Relaxed structures from a DFT study of OH on P's site in free-standing monolayer phosphorene

They can include metastable forms and reference structures, such as a clean host or a free molecule. Learned potentials proposed many of the starting structures, and made any amorphous part.

A slab (HOP143, charge -2), relaxed in rev-vdW-DF2:
145
Lattice="19.8523 0 0 0 27.2467 0 0 0 18" pbc="T T F"
P 8.273 2.677 7.737
P 11.577 2.68 7.716
P 14.907 2.713 7.727
P 9.922 4.172 7.699
P 13.233 4.166 7.718
P 16.509 4.274 7.685
P 4.969 7.203 7.709
P 8.265 7.243 7.681
P 14.863 7.222 7.682
P 18.193 7.155 7.738
P 11.581 7.254 7.667
P 0 8.646 7.736
P 3.29 8.666 7.726
P 6.606 8.729 7.692
P 9.919 8.735 7.688
P 16.554 8.674 7.704
P 13.227 8.76 7.68
P 1.65 11.728 7.696
P 4.955 11.741 7.691
P 14.893 11.741 7.681
P 18.202 11.729 7.69
P 8.268 11.755 7.683
P 11.579 11.753 7.682
P 0 13.225 7.708
P 3.297 13.229 7.706
P 6.607 13.24 7.697
P 9.924 13.25 7.691
P 13.24 13.24 7.692
P 16.553 13.229 7.7
P 1.653 16.287 7.725
P 4.959 16.284 7.719
P 8.272 16.277 7.714
P 11.584 16.273 7.711
P 14.898 16.281 7.715
P 18.206 16.287 7.722
P 0.004 17.785 7.747
P 3.307 17.78 7.74
P 6.619 17.772 7.73
P 9.93 17.767 7.726
P 13.237 17.769 7.727
P 16.55 17.778 7.736
P 4.956 2.664 7.796
P 0.019 4.096 7.848
P 3.298 4.162 7.79
P 6.606 4.15 7.75
P 1.654 7.151 7.751
P 1.656 20.841 7.814
P 4.972 20.805 7.789
P 8.277 20.815 7.78
P 11.589 20.812 7.776
P 14.892 20.804 7.78
P 18.213 20.839 7.809
P 3.329 22.315 7.828
P 6.62 22.304 7.8
P 9.934 22.304 7.787
P 13.244 22.304 7.791
P 16.538 22.31 7.819
P 8.271 25.328 7.806
P 11.602 25.328 7.798
P 6.617 26.824 7.815
P 9.936 26.812 7.772
P 13.257 26.825 7.782
P 18.137 2.692 7.861
P 0.008 22.345 7.874
P 4.93 25.372 7.904
P 14.941 25.369 7.877
P 1.674 2.604 8.022
P 1.661 25.341 7.966
P 18.215 25.339 7.982
P 3.282 26.86 7.991
P 16.594 26.858 7.952
P 19.845 26.81 8.394
P 11.577 1.907 9.838
P 16.514 4.918 9.839
P 9.931 4.986 9.808
P 13.227 4.982 9.827
P 4.967 6.456 9.837
P 8.274 6.468 9.805
P 11.581 6.474 9.79
P 14.887 6.46 9.804
P 3.308 9.466 9.843
P 6.619 9.49 9.819
P 9.924 9.503 9.816
P 13.225 9.497 9.81
P 16.537 9.462 9.827
P 19.848 9.456 9.849
P 18.195 10.95 9.817
P 1.648 10.951 9.824
P 4.954 10.969 9.817
P 8.267 10.99 9.81
P 11.576 10.997 9.811
P 14.896 10.969 9.807
P 0 13.995 9.838
P 3.306 13.997 9.835
P 6.614 13.999 9.827
P 9.924 13.999 9.822
P 13.239 13.997 9.824
P 16.547 13.994 9.831
P 1.653 15.489 9.844
P 4.96 15.491 9.839
P 8.269 15.492 9.834
P 11.583 15.489 9.832
P 14.895 15.488 9.834
P 18.199 15.488 9.841
P 6.667 0.42 9.902
P 9.948 0.408 9.871
P 13.239 0.447 9.859
P 5.024 1.9 9.926
P 8.312 1.9 9.859
P 14.885 1.928 9.868
P 3.335 4.929 9.903
P 19.837 4.915 9.944
P 6.627 4.975 9.856
P 1.655 6.405 9.89
P 18.177 6.41 9.874
P 0.004 18.528 9.886
P 3.314 18.52 9.878
P 6.627 18.51 9.868
P 9.931 18.514 9.861
P 13.236 18.509 9.863
P 16.547 18.52 9.874
P 1.663 20.016 9.919
P 4.976 20.005 9.903
P 8.278 20.005 9.892
P 11.585 20.005 9.889
P 14.886 20.005 9.895
P 18.197 20.017 9.914
P 6.639 23.055 9.936
P 9.939 23.069 9.915
P 13.234 23.062 9.925
P 8.284 24.556 9.93
P 11.59 24.561 9.924
P 16.578 0.539 10.018
P 18.138 2.103 9.953
P 0.007 23.032 10.024
P 3.351 23.013 9.971
P 16.51 23.009 9.962
P 4.982 24.541 10.006
P 14.892 24.547 9.985
P 3.334 0.506 10.086
P 1.698 24.506 10.057
P 18.161 24.497 10.071
O 19.815 26.753 10.051
P 1.732 2.008 10.152
H 0.387 0.394 10.333
